Relaxed structures: Fm-3m CaO(100) on P63mc CdS(10-10)

7 cells of CaO(100) on 3 of CdS(10-10), with [01-3] along [1-21-3]; the film is strained by +4.8% and −0.1% in the plane and −0.9% along its normal. The learned potential PET-MAD placed the film on the substrate, for up to three pairs of terminations. DFT then relaxed up to 6 Å on each side of the interface, with the rest of the substrate held and the rest of the film rigid, and the same atoms of each slab alone.

The interface (56 Ca, 36 Cd, 56 O and 36 S atoms), relaxed in r2SCAN+rVV10:
184
Lattice="4.1492 6.7608 0 -8.2985 6.7608 0 0 0 51.84" pbc="T T F"
S -2.075 4.019 6.8
S 2.075 4.019 6.8
S -2.075 10.78 6.8
Cd -6.221 6.305 7.552
Cd -2.071 6.305 7.552
Cd 2.078 6.305 7.552
Cd 0 3.365 8.04
Cd -4.149 10.125 8.04
Cd 0 10.125 8.04
S 0.002 0.775 8.189
S -4.147 7.536 8.189
S 0.002 7.536 8.189
S -4.149 4.176 10.506
S 0 4.177 10.506
S -4.149 10.937 10.506
Cd -4.149 6.713 10.608
Cd 0 6.713 10.608
Cd -4.149 13.474 10.608
Cd -2.075 3.383 11.732
Cd 2.075 3.383 11.732
S -6.224 7.603 11.732
S -2.075 7.603 11.732
S 2.075 7.603 11.732
Cd -2.075 10.144 11.732
S -2.075 4.223 14.128
S 2.075 4.223 14.128
Cd -6.224 6.764 14.128
Cd -2.075 6.763 14.128
Cd 2.075 6.764 14.128
S -2.075 10.983 14.128
S 0 0.842 15.326
Cd -4.149 3.383 15.326
Cd 0 3.383 15.326
S -4.149 7.603 15.326
S 0 7.603 15.326
Cd -4.149 10.144 15.326
Cd 0 0.003 17.721
S -4.149 4.223 17.721
S 0 4.223 17.721
Cd -4.149 6.763 17.721
Cd 0 6.764 17.721
S -4.149 10.983 17.721
Cd -2.075 3.383 18.919
Cd 2.075 3.383 18.919
S -6.224 7.603 18.919
S -2.075 7.603 18.919
S 2.075 7.603 18.919
Cd -2.075 10.144 18.919
S -2.075 4.223 21.315
S 2.075 4.223 21.315
Cd -6.224 6.764 21.315
Cd -2.075 6.763 21.315
Cd 2.075 6.764 21.315
S -2.075 10.983 21.315
S -0.005 7.74 22.32
S 0.003 0.852 22.407
Cd 0.003 3.362 22.467
S -4.158 7.603 22.466
Cd -4.146 3.514 22.64
Cd -4.147 10.148 22.565
Cd -0.133 6.808 24.617
Cd -8.104 6.802 24.793
S -0.126 4.256 24.858
Cd -4.218 6.825 24.88
S -4.037 11.02 25.011
S -3.978 4.213 25.129
S 2.052 7.233 25.717
S -2.087 7.577 25.881
S -6.229 7.891 25.948
Cd -1.833 2.895 26.06
Cd 2.007 3.83 26.071
Cd -1.965 10.059 26.102
O -1.398 2.73 28.33
O 1.657 4.428 28.272
Ca -0.812 5.149 28.414
Ca -5.481 6.109 28.433
O -1.942 10.367 28.373
Ca 1.045 2.007 28.494
Ca 2.187 6.941 28.456
Ca -4.27 10.83 28.538
Ca -3.77 3.115 28.552
O -3.162 5.49 28.62
O -7.908 6.449 28.636
Ca -2.575 7.851 28.563
O -0.134 7.44 28.659
O -4.842 8.457 28.688
O 0.988 2.164 30.832
Ca -1.35 2.636 30.829
O -3.729 3.111 30.847
Ca 1.599 4.53 30.831
O -0.736 4.996 30.803
O -5.512 5.976 30.847
O 2.202 6.955 30.843
Ca -3.147 5.512 30.872
Ca -7.883 6.47 30.875
Ca -0.159 7.439 30.882
O -2.524 7.953 30.895
Ca -4.905 8.412 30.896
Ca -1.948 10.357 30.866
O -4.318 10.833 30.854
Ca 1.016 2.135 33.222
O -1.355 2.618 33.222
Ca -3.726 3.101 33.222
O 1.609 4.549 33.222
Ca -0.762 5.032 33.222
O -3.134 5.515 33.222
Ca -5.505 5.998 33.222
O -7.875 6.481 33.222
Ca 2.201 6.964 33.222
O -0.17 7.447 33.222
Ca -2.541 7.93 33.222
O -4.912 8.413 33.222
O -1.948 10.344 33.222
Ca -4.319 10.827 33.222
O 1.016 2.135 35.597
Ca -1.355 2.618 35.597
O -3.726 3.101 35.597
Ca 1.609 4.549 35.597
O -0.762 5.032 35.597
Ca -3.134 5.515 35.597
O -5.505 5.998 35.597
Ca -7.875 6.481 35.597
O 2.201 6.964 35.597
Ca -0.17 7.447 35.597
O -2.541 7.93 35.597
Ca -4.912 8.413 35.597
Ca -1.948 10.344 35.597
O -4.319 10.827 35.597
Ca 1.016 2.135 37.972
O -1.355 2.618 37.972
Ca -3.726 3.101 37.972
O 1.609 4.549 37.972
Ca -0.762 5.032 37.972
O -3.134 5.515 37.972
Ca -5.505 5.998 37.972
O -7.875 6.481 37.972
Ca 2.201 6.964 37.972
O -0.17 7.447 37.972
Ca -2.541 7.93 37.972
O -4.912 8.413 37.972
O -1.948 10.344 37.972
Ca -4.319 10.827 37.972
O 1.016 2.135 40.347
Ca -1.355 2.618 40.347
O -3.726 3.101 40.347
Ca 1.609 4.549 40.347
O -0.762 5.032 40.347
Ca -3.134 5.515 40.347
O -5.505 5.998 40.347
Ca -7.875 6.481 40.347
O 2.201 6.964 40.347
Ca -0.17 7.447 40.347
O -2.541 7.93 40.347
Ca -4.912 8.413 40.347
Ca -1.948 10.344 40.347
O -4.319 10.827 40.347
Ca 1.017 2.136 42.715
O -1.357 2.615 42.709
Ca -3.725 3.101 42.715
O 1.606 4.547 42.709
Ca -0.761 5.033 42.715
O -3.136 5.513 42.709
Ca -5.503 5.999 42.715
O -7.878 6.479 42.709
Ca 2.203 6.965 42.715
O -0.172 7.445 42.709
Ca -2.539 7.931 42.715
O -4.914 8.411 42.709
O -1.95 10.342 42.709
Ca -4.318 10.828 42.715
O 1.014 2.131 45.023
Ca -1.355 2.615 45.047
O -3.728 3.096 45.023
Ca 1.609 4.547 45.047
O -0.764 5.028 45.023
Ca -3.133 5.513 45.047
O -5.506 5.994 45.023
Ca -7.875 6.479 45.047
O 2.2 6.96 45.023
Ca -0.169 7.444 45.047
O -2.542 7.926 45.023
Ca -4.911 8.41 45.047
Ca -1.947 10.342 45.047
O -4.321 10.823 45.023

The strained slab of Fm-3m CaO(100) alone (56 Ca and 56 O atoms), relaxed in r2SCAN+rVV10:
112
Lattice="4.1492 6.7608 0 -8.2985 6.7608 0 0 0 30.24" pbc="T T F"
Ca 1.017 2.136 6.866
O -1.355 2.618 6.884
Ca -3.725 3.101 6.866
O 1.609 4.55 6.884
Ca -0.761 5.033 6.866
O -3.134 5.516 6.884
Ca -5.503 5.999 6.866
O -7.876 6.481 6.884
Ca 2.202 6.965 6.866
O -0.17 7.447 6.884
Ca -2.54 7.931 6.866
O -4.912 8.413 6.884
O -1.948 10.345 6.884
Ca -4.318 10.828 6.866
O 1.016 2.136 9.186
Ca -1.355 2.618 9.196
O -3.726 3.102 9.186
Ca 1.609 4.55 9.196
O -0.762 5.034 9.186
Ca -3.133 5.516 9.196
O -5.504 6 9.186
Ca -7.875 6.482 9.196
O 2.202 6.965 9.186
Ca -0.169 7.447 9.196
O -2.54 7.931 9.186
Ca -4.911 8.413 9.196
Ca -1.947 10.345 9.196
O -4.319 10.829 9.186
Ca 1.016 2.137 11.558
O -1.355 2.619 11.558
Ca -3.725 3.102 11.558
O 1.609 4.551 11.558
Ca -0.762 5.034 11.558
O -3.133 5.517 11.558
Ca -5.504 6 11.558
O -7.875 6.483 11.558
Ca 2.202 6.966 11.558
O -0.169 7.449 11.558
Ca -2.54 7.931 11.558
O -4.911 8.414 11.558
O -1.947 10.346 11.558
Ca -4.318 10.829 11.558
O 1.016 2.137 13.933
Ca -1.355 2.619 13.933
O -3.725 3.102 13.933
Ca 1.609 4.551 13.933
O -0.762 5.034 13.933
Ca -3.133 5.517 13.933
O -5.504 6 13.933
Ca -7.875 6.483 13.933
O 2.202 6.966 13.933
Ca -0.169 7.449 13.933
O -2.54 7.931 13.933
Ca -4.911 8.414 13.933
Ca -1.947 10.346 13.933
O -4.318 10.829 13.933
Ca 1.016 2.137 16.308
O -1.355 2.619 16.308
Ca -3.725 3.102 16.308
O 1.609 4.551 16.308
Ca -0.762 5.034 16.308
O -3.133 5.517 16.308
Ca -5.504 6 16.308
O -7.875 6.483 16.308
Ca 2.202 6.966 16.308
O -0.169 7.449 16.308
Ca -2.54 7.931 16.308
O -4.911 8.414 16.308
O -1.947 10.346 16.308
Ca -4.318 10.829 16.308
O 1.016 2.137 18.683
Ca -1.355 2.619 18.683
O -3.725 3.102 18.683
Ca 1.609 4.551 18.683
O -0.762 5.034 18.683
Ca -3.133 5.517 18.683
O -5.504 6 18.683
Ca -7.875 6.483 18.683
O 2.202 6.966 18.683
Ca -0.169 7.449 18.683
O -2.54 7.931 18.683
Ca -4.911 8.414 18.683
Ca -1.947 10.346 18.683
O -4.318 10.829 18.683
O -1.357 2.617 21.045
O 1.607 4.549 21.045
O -3.135 5.515 21.045
O -7.877 6.481 21.045
O -0.171 7.446 21.045
O -4.913 8.412 21.045
O -1.949 10.344 21.045
Ca 1.018 2.137 21.051
Ca -3.724 3.103 21.051
Ca -0.76 5.035 21.051
Ca -5.503 6.001 21.051
Ca 2.203 6.967 21.051
Ca -2.539 7.932 21.051
Ca -4.317 10.83 21.051
O 1.015 2.132 23.359
Ca -1.354 2.617 23.383
O -3.727 3.098 23.359
Ca 1.61 4.549 23.383
O -0.763 5.03 23.359
Ca -3.132 5.514 23.383
O -5.505 5.996 23.359
Ca -7.874 6.48 23.383
O 2.2 6.962 23.359
Ca -0.168 7.446 23.383
O -2.542 7.927 23.359
Ca -4.91 8.412 23.383
Ca -1.947 10.344 23.383
O -4.32 10.825 23.359
